Relaxed structures from a DFT study of the aqueous cleavage of the Si-O bond of Si(OH)3-OSn(OH)3 (a cluster model of a silicate of Sn) by HF; 3 further explicit waters

They can include metastable forms and fragments. Learned potentials proposed many of the starting structures.

The reactants' complex (1 F, 13 H, 10 O, 1 Si and 1 Sn atoms, singlet), relaxed in B3LYP-D4 in a continuum of water:
26
pbc="F F F"
O -0.257 -0.68 2.173
Sn 1.019 0.249 0.701
O 2.482 -0.169 2.006
O 2.09 1.199 -0.744
O -0.719 0.719 -0.181
Si -1.167 0.909 -1.731
O 0.146 1.344 -2.623
O -2.338 2.052 -1.902
O -1.883 -0.439 -2.313
F -0.966 -2.567 -1.122
O -2.097 -2.158 1.19
O 1.122 -1.684 -0.249
O 0.683 2.137 1.839
H 0.214 -1.207 2.841
H 3.326 0.205 1.703
H 2.97 0.812 -0.877
H 0.991 1.332 -2.107
H -2.079 2.977 -1.784
H 0.233 -2.085 -0.652
H -1.02 -1.266 1.799
H -1.752 -2.355 0.276
H -2.919 -1.661 1.059
H 1.812 -1.756 -0.929
H -1.567 -1.296 -1.917
H 1.487 2.563 2.184
H 0.187 2.825 1.359

The products' complex (1 F, 13 H, 10 O, 1 Si and 1 Sn atoms, singlet), relaxed in B3LYP-D4 in a continuum of water:
26
pbc="F F F"
O -0.336 -1.136 -2.633
Sn 0.11 0.548 -1.24
O -1.031 1.779 -2.378
O -1.536 0.087 -0.125
O 1.107 -0.845 -0.08
Si -0.315 -0.038 3.048
O -1.668 -0.62 2.38
O 1.055 -0.711 2.53
O -0.173 1.588 2.809
F -0.422 -0.319 4.624
O -0.077 -3.145 -0.941
O 1.883 0.948 -2.138
O 0.565 2.182 0.23
H -0.325 -2.014 -2.142
H -0.494 2.255 -3.03
H -2.282 0.655 -0.37
H -1.716 -0.403 1.395
H 1.137 -0.786 1.525
H 1.78 1.592 -2.856
H -1.2 -1.062 -3.073
H 0.555 -3.841 -1.179
H 0.449 -2.463 -0.452
H 2.039 -0.882 -0.35
H -0.924 2.16 3.038
H 1.501 2.447 0.228
H 0.317 2.025 1.179

An intermediate (1 F, 13 H, 10 O, 1 Si and 1 Sn atoms, singlet), relaxed in B3LYP-D4 in a continuum of water:
26
pbc="F F F"
O -0.202 -1.235 -2.327
Sn 0.326 0.721 -1.461
O 0.124 1.763 -3.179
O -1.582 0.928 -0.885
O 0.726 -0.317 0.401
Si 0.062 -0.204 2.085
O -1.415 -0.708 1.451
O 1.232 -1.294 2.546
O 0.391 1.448 2.064
F -0.589 -0.101 3.664
O -1.422 -2.628 -0.514
O 2.28 0.351 -1.786
O 0.81 2.531 -0.262
H 0.562 -1.739 -2.656
H -0.793 2.052 -3.304
H -1.76 0.369 -0.103
H -2.14 -0.741 2.093
H 1.225 -1.516 3.488
H 2.534 0.633 -2.679
H -0.689 -1.834 -1.661
H -2.341 -2.832 -0.746
H -1.475 -1.977 0.228
H 1.609 -0.718 0.373
H 0.093 1.942 2.842
H 1.723 2.845 -0.376
H 0.711 2.261 0.705

An intermediate (1 F, 13 H, 10 O, 1 Si and 1 Sn atoms, singlet), relaxed in B3LYP-D4 in a continuum of water:
26
pbc="F F F"
O 1.724 1.103 2.523
Sn 1.344 0.214 0.759
O 3.248 -0.317 0.396
O 1.535 2.033 -0.434
O -0.627 0.514 0.741
Si -1.738 0.701 -0.463
O -0.834 2.062 -1.205
O -1.454 -0.217 -1.871
O -3.102 1.646 -0.231
F -2.704 -0.642 0.155
O -1.372 -2.712 1.167
O 0.963 -1.738 1.635
O 1.062 -0.854 -1.211
H 0.92 1.509 2.884
H 3.834 0.06 1.072
H 0.589 2.149 -0.868
H -1.027 2.227 -2.139
H -1.948 -1.05 -1.894
H 1.641 -2.404 1.432
H -1.357 -3.393 0.476
H -1.894 -1.965 0.785
H 2.192 1.98 -1.149
H 0.049 -2.154 1.429
H -2.957 2.569 -0.483
H 1.74 -0.646 -1.876
H 0.173 -0.674 -1.631

An intermediate (1 F, 13 H, 10 O, 1 Si and 1 Sn atoms, singlet), relaxed in B3LYP-D4 in a continuum of water:
26
pbc="F F F"
O 1.699 1.104 2.55
Sn 1.384 0.302 0.724
O 3.264 -0.397 0.466
O 1.579 2.012 -0.41
O -0.626 0.536 0.739
Si -1.815 0.601 -0.354
O -0.827 2.17 -1.261
O -1.503 -0.181 -1.807
O -3.071 1.661 -0.199
F -2.761 -0.669 0.257
O -1.327 -2.816 1.138
O 0.965 -1.669 1.618
O 1.067 -0.867 -1.212
H 0.907 1.567 2.865
H 3.882 0.097 1.029
H 0.168 2.188 -1.031
H -0.897 2.188 -2.229
H -2.002 -1.003 -1.933
H 1.67 -2.318 1.452
H -1.278 -3.445 0.402
H -1.919 -2.099 0.824
H 2.302 1.947 -1.054
H 0.084 -2.123 1.401
H -2.868 2.57 -0.462
H 1.739 -0.676 -1.887
H 0.185 -0.68 -1.627

An intermediate (1 F, 13 H, 10 O, 1 Si and 1 Sn atoms, singlet), relaxed in B3LYP-D4 in a continuum of water:
26
pbc="F F F"
O -0.886 0.318 -1.997
Sn 0.586 -0.867 -1.304
O 1.505 -1.267 -3.062
O 0.064 -2.728 -0.777
O -0.308 -0.34 0.663
Si -1.272 0.893 1.355
O -0.823 2.004 -0.054
O -2.838 1.017 0.824
O -0.537 2.015 2.329
F -1.668 -0.129 2.651
O 0.156 -2.612 1.923
O 1.697 2.606 -0.072
O 2.221 -0.017 -0.518
H -0.745 0.539 -2.933
H 0.92 -1.742 -3.674
H 0.453 -3.372 -1.391
H 0.142 2.33 -0.054
H -3.471 0.482 1.325
H -0.525 1.782 3.268
H -0.611 -2.999 2.373
H -0.953 1.541 -0.939
H -0.193 -1.134 1.272
H 0.143 -2.986 1.011
H 1.958 3.125 -0.849
H 2.98 -0.141 -1.112
H 2.006 1.68 -0.256
